Relaxed structures from a DFT study of Al(C2H5)Cp adsorbed on Al/Sc-terminated Al3Sc(111)

They can include metastable forms and reference structures, such as a clean host or a free molecule. Learned potentials proposed many of the starting structures, and made any amorphous part.

A slab (Al49C7H10Sc16), relaxed in rev-vdW-DF2 with the first 32 atoms held:
82
Lattice="11.5808 0 0 -5.7904 10.0292 0 0 0 25" pbc="T T F"
Sc 0 0 6
Al 2.895 0 6
Sc 5.79 0 6
Al 8.686 0 6
Al -1.448 2.507 6
Al 1.448 2.507 6
Al 4.343 2.507 6
Al 7.238 2.507 6
Sc -2.895 5.015 6
Al 0 5.015 6
Sc 2.895 5.015 6
Al 5.79 5.015 6
Al -4.343 7.522 6
Al -1.448 7.522 6
Al 1.448 7.522 6
Al 4.343 7.522 6
Al 1.448 0.836 8.364
Al 4.343 0.836 8.364
Al 7.238 0.836 8.364
Al 10.133 0.836 8.364
Sc 0 3.343 8.364
Al 2.895 3.343 8.364
Sc 5.79 3.343 8.364
Al 8.686 3.343 8.364
Al -1.448 5.85 8.364
Al 1.448 5.85 8.364
Al 4.343 5.85 8.364
Al 7.238 5.85 8.364
Sc -2.895 8.358 8.364
Al 0 8.358 8.364
Sc 2.895 8.358 8.364
Al 5.79 8.358 8.364
Sc 2.895 1.681 10.707
Sc 8.681 1.675 10.707
Sc -0.004 6.69 10.725
Sc 5.775 6.678 10.687
Al -0.005 1.703 10.808
Al 5.793 1.715 10.767
Al -1.442 4.174 10.783
Al 1.412 4.165 10.774
Al 4.368 4.163 10.764
Al 7.222 4.169 10.783
Al -2.893 6.723 10.789
Al 2.89 6.723 10.769
Al -4.344 9.209 10.753
Al -1.473 9.188 10.755
Al 1.478 9.179 10.764
Al 4.326 9.19 10.787
Al 7.16 7.515 13.017
Sc 5.805 0.008 13.051
Sc 2.902 5.011 13.057
Al -2.856 9.981 13.134
Al -1.414 2.51 13.217
Al 1.453 2.533 13.235
Al 7.223 2.506 13.231
Sc -2.885 5.032 13.173
Al 0.028 4.97 13.201
Al 5.774 4.978 13.23
Al 1.484 7.545 13.243
Al 4.307 7.512 13.19
Sc -5.758 10.016 13.219
Al 2.898 10.014 13.239
Al 4.365 2.521 13.25
Al -1.371 7.544 13.279
Al -3.271 6.945 15.241
H 8.873 4.276 15.358
H -0.186 0.615 15.63
C -5.448 9.729 15.933
H 2.447 0.397 16.046
C -2.809 5.154 16.044
C -4.079 9.634 16.174
H -0.654 5.482 16.285
H 4.443 8.289 16.282
C 5.508 8.506 16.344
H 7.902 4.869 16.663
C -3.798 8.321 16.717
C -1.531 5.215 16.897
C 6.481 7.661 16.852
H 6.311 6.68 17.295
H -1.312 4.248 17.379
H -2.978 8.166 17.429
H -1.61 5.967 17.699

A slab (Al49C7H10Sc16), relaxed in rev-vdW-DF2 with the first 32 atoms held:
82
Lattice="11.5808 0 0 -5.7904 10.0292 0 0 0 25" pbc="T T F"
Sc 0 0 6
Al 2.895 0 6
Sc 5.79 0 6
Al 8.686 0 6
Al -1.448 2.507 6
Al 1.448 2.507 6
Al 4.343 2.507 6
Al 7.238 2.507 6
Sc -2.895 5.015 6
Al 0 5.015 6
Sc 2.895 5.015 6
Al 5.79 5.015 6
Al -4.343 7.522 6
Al -1.448 7.522 6
Al 1.448 7.522 6
Al 4.343 7.522 6
Al 1.448 0.836 8.364
Al 4.343 0.836 8.364
Al 7.238 0.836 8.364
Al 10.133 0.836 8.364
Sc 0 3.343 8.364
Al 2.895 3.343 8.364
Sc 5.79 3.343 8.364
Al 8.686 3.343 8.364
Al -1.448 5.85 8.364
Al 1.448 5.85 8.364
Al 4.343 5.85 8.364
Al 7.238 5.85 8.364
Sc -2.895 8.358 8.364
Al 0 8.358 8.364
Sc 2.895 8.358 8.364
Al 5.79 8.358 8.364
Sc 2.906 1.679 10.705
Sc 8.684 1.673 10.717
Al -1.438 4.178 10.743
Sc 0.021 6.675 10.695
Sc 5.788 6.672 10.706
Al 1.457 9.187 10.744
Al -0.003 1.659 10.834
Al 5.793 1.702 10.772
Al 1.413 4.15 10.766
Al 4.374 4.161 10.766
Al 7.215 4.163 10.771
Al -2.903 6.734 10.766
Al 2.904 6.733 10.768
Al -4.368 9.208 10.838
Al -1.489 9.179 10.763
Al 4.354 9.203 10.832
Sc 2.893 5.016 13.049
Al 2.856 0.138 13.146
Al -1.463 2.64 13.096
Sc -2.912 5.072 13.09
Al -1.257 7.419 13.066
Sc -0.051 10.019 13.09
Al 2.779 9.978 13.1
Al 1.438 2.58 13.161
Al 0.016 4.965 13.239
Al 5.76 4.977 13.25
Al 1.499 7.536 13.241
Al 4.271 7.502 13.167
Al 7.073 7.484 13.152
Al 4.355 2.546 13.256
Al 7.216 2.522 13.268
Sc 11.485 0.064 13.751
Al -2.768 8.247 14.925
H 9.128 1.475 15.616
C 10.063 0.923 15.708
C -0.225 1.496 15.859
H 0.005 2.559 15.861
H 3.574 8.831 15.886
C 4.395 9.545 15.872
C 0.692 0.446 16.113
C 5.758 9.25 16.122
H 1.751 0.576 16.322
H 6.155 8.262 16.34
H -0.266 8.739 16.65
H 4.501 0.131 16.929
C -2.398 8.263 16.875
H -2.243 7.212 17.176
C -1.151 9.101 17.201
H -3.27 8.62 17.447
H -0.904 9.067 18.274

A slab (Al49C7H10Sc16), relaxed in rev-vdW-DF2 with the first 32 atoms held:
82
Lattice="11.5808 0 0 -5.7904 10.0292 0 0 0 25" pbc="T T F"
Sc 0 0 6
Al 2.895 0 6
Sc 5.79 0 6
Al 8.686 0 6
Al -1.448 2.507 6
Al 1.448 2.507 6
Al 4.343 2.507 6
Al 7.238 2.507 6
Sc -2.895 5.015 6
Al 0 5.015 6
Sc 2.895 5.015 6
Al 5.79 5.015 6
Al -4.343 7.522 6
Al -1.448 7.522 6
Al 1.448 7.522 6
Al 4.343 7.522 6
Al 1.448 0.836 8.364
Al 4.343 0.836 8.364
Al 7.238 0.836 8.364
Al 10.133 0.836 8.364
Sc 0 3.343 8.364
Al 2.895 3.343 8.364
Sc 5.79 3.343 8.364
Al 8.686 3.343 8.364
Al -1.448 5.85 8.364
Al 1.448 5.85 8.364
Al 4.343 5.85 8.364
Al 7.238 5.85 8.364
Sc -2.895 8.358 8.364
Al 0 8.358 8.364
Sc 2.895 8.358 8.364
Al 5.79 8.358 8.364
Sc 2.893 1.676 10.707
Sc 8.683 1.677 10.703
Sc 0.002 6.684 10.709
Sc 5.78 6.68 10.708
Al -4.366 9.181 10.742
Al -0.007 1.689 10.781
Al 5.787 1.705 10.806
Al -1.415 4.163 10.763
Al 1.424 4.17 10.757
Al 4.365 4.171 10.761
Al 7.21 4.164 10.763
Al -2.897 6.722 10.765
Al 2.889 6.734 10.777
Al -1.456 9.177 10.777
Al 1.455 9.192 10.791
Al 4.318 9.187 10.809
Sc -2.888 5.011 13.048
Al -2.915 9.923 13.007
Al 1.458 2.555 13.146
Sc 2.9 5.025 13.057
Sc 0.037 0.011 13.21
Sc 5.781 0.008 13.184
Al -1.431 2.535 13.223
Al 7.255 2.535 13.223
Al 5.791 4.991 13.236
Al -4.314 7.5 13.188
Al 1.479 7.53 13.228
Al 2.914 10.012 13.216
Al 4.355 2.559 13.274
Al 0.004 4.988 13.251
Al -1.448 7.484 13.267
Al 4.332 7.529 13.253
Al 3.943 0.583 15.263
H 0.752 9.798 15.376
H 10.978 0.153 15.615
C 0.45 0.147 15.931
H 0.914 2.317 16.031
C 5.724 0.088 16.066
C 1.224 1.283 16.17
H 6.46 2.137 16.346
H 6.625 7.995 16.296
C -4.606 9.024 16.356
C 2.489 0.866 16.732
H -0.236 9.207 16.669
C 6.282 1.226 16.939
C -3.387 9.44 16.872
H -2.634 8.801 17.332
H 7.24 0.95 17.41
H 3.042 1.502 17.433
H 5.588 1.495 17.752

A slab (Al49C7H10Sc16), relaxed in rev-vdW-DF2 with the first 32 atoms held:
82
Lattice="11.5808 0 0 -5.7904 10.0292 0 0 0 25" pbc="T T F"
Sc 0 0 6
Al 2.895 0 6
Sc 5.79 0 6
Al 8.686 0 6
Al -1.448 2.507 6
Al 1.448 2.507 6
Al 4.343 2.507 6
Al 7.238 2.507 6
Sc -2.895 5.015 6
Al 0 5.015 6
Sc 2.895 5.015 6
Al 5.79 5.015 6
Al -4.343 7.522 6
Al -1.448 7.522 6
Al 1.448 7.522 6
Al 4.343 7.522 6
Al 1.448 0.836 8.364
Al 4.343 0.836 8.364
Al 7.238 0.836 8.364
Al 10.133 0.836 8.364
Sc 0 3.343 8.364
Al 2.895 3.343 8.364
Sc 5.79 3.343 8.364
Al 8.686 3.343 8.364
Al -1.448 5.85 8.364
Al 1.448 5.85 8.364
Al 4.343 5.85 8.364
Al 7.238 5.85 8.364
Sc -2.895 8.358 8.364
Al 0 8.358 8.364
Sc 2.895 8.358 8.364
Al 5.79 8.358 8.364
Sc 2.892 1.678 10.719
Sc 8.682 1.672 10.698
Sc -0.016 6.687 10.696
Sc 5.79 6.682 10.698
Al -0.009 1.694 10.782
Al 5.794 1.695 10.752
Al -1.421 4.161 10.776
Al 1.44 4.187 10.814
Al 4.343 4.182 10.804
Al 7.225 4.155 10.76
Al -2.897 6.709 10.766
Al 2.88 6.682 10.808
Al -4.33 9.185 10.768
Al -1.489 9.174 10.767
Al 1.475 9.167 10.765
Al 4.321 9.194 10.756
Sc -0.003 10.014 13.044
Al 1.361 2.481 13.146
Al 4.424 2.472 13.148
Sc 8.685 5.006 13.084
Al -4.312 7.503 13.149
Al 4.249 7.577 13.084
Sc 5.782 9.995 13.134
Al 7.246 2.48 13.243
Al 5.835 4.93 13.172
Al -0.029 4.987 13.2
Al 1.417 7.535 13.218
Al -2.889 9.999 13.227
Al 2.864 10.015 13.206
Al 10.132 2.505 13.257
Sc 2.922 5.003 13.345
Al -1.464 7.521 13.259
Al 5.254 6.416 15.28
H -4.948 9.513 15.328
H 3.047 2.407 15.607
H 1.697 4.745 15.671
H 4.87 9.582 15.754
C 3.452 3.367 15.929
C 2.752 4.602 15.925
C 5.876 9.301 16.119
C 5.952 7.832 16.539
C 4.693 3.559 16.567
C 3.565 5.569 16.582
H 5.465 2.803 16.702
H 6.993 7.573 16.802
H 3.219 6.547 16.919
H -5.455 9.997 16.937
C 4.775 4.901 16.989
H 5.363 7.692 17.465
H 5.545 5.317 17.639

A slab (Al49C7H10Sc16), relaxed in rev-vdW-DF2 with the first 32 atoms held:
82
Lattice="11.5808 0 0 -5.7904 10.0292 0 0 0 25" pbc="T T F"
Sc 0 0 6
Al 2.895 0 6
Sc 5.79 0 6
Al 8.686 0 6
Al -1.448 2.507 6
Al 1.448 2.507 6
Al 4.343 2.507 6
Al 7.238 2.507 6
Sc -2.895 5.015 6
Al 0 5.015 6
Sc 2.895 5.015 6
Al 5.79 5.015 6
Al -4.343 7.522 6
Al -1.448 7.522 6
Al 1.448 7.522 6
Al 4.343 7.522 6
Al 1.448 0.836 8.364
Al 4.343 0.836 8.364
Al 7.238 0.836 8.364
Al 10.133 0.836 8.364
Sc 0 3.343 8.364
Al 2.895 3.343 8.364
Sc 5.79 3.343 8.364
Al 8.686 3.343 8.364
Al -1.448 5.85 8.364
Al 1.448 5.85 8.364
Al 4.343 5.85 8.364
Al 7.238 5.85 8.364
Sc -2.895 8.358 8.364
Al 0 8.358 8.364
Sc 2.895 8.358 8.364
Al 5.79 8.358 8.364
Sc 2.901 1.674 10.704
Sc 8.668 1.668 10.686
Sc -0.003 6.687 10.727
Sc 5.785 6.686 10.706
Al 0.012 1.671 10.753
Al 5.787 1.713 10.77
Al -1.42 4.171 10.791
Al 1.426 4.165 10.757
Al 4.376 4.167 10.764
Al 7.218 4.175 10.787
Al -2.901 6.703 10.791
Al 2.894 6.728 10.769
Al -4.329 9.182 10.799
Al -1.482 9.175 10.774
Al 1.468 9.177 10.764
Al 4.332 9.185 10.786
Al 10.084 2.452 13.015
Sc 5.787 0.011 13.057
Al 1.441 2.566 13.148
Sc 2.908 5.026 13.052
Sc 0.002 0.036 13.216
Al 4.357 2.533 13.246
Al 7.201 2.511 13.24
Sc -2.875 5.015 13.181
Al 5.776 4.995 13.222
Al -4.333 7.559 13.214
Al -1.466 7.569 13.215
Al -2.882 10.017 13.217
Al 2.861 10.001 13.18
Al 0.049 5.071 13.28
Al 1.475 7.547 13.253
Al 4.34 7.531 13.251
Al -1.405 3.723 15.24
H 8.122 5.526 15.361
H -5.328 9.557 15.63
C -0.079 0.435 15.932
C -2.745 5 16.043
H 1.558 1.926 16.079
C 0.505 1.673 16.191
H 3.621 9.697 16.242
C 10.121 0.49 16.317
H -1.408 6.718 16.308
C -0.51 2.56 16.72
H 8.16 4.373 16.652
C 9.853 1.75 16.827
C -2.069 6.075 16.911
H 8.907 2.082 17.253
H -0.255 3.34 17.449
H -2.808 6.731 17.401
H -1.452 5.629 17.708
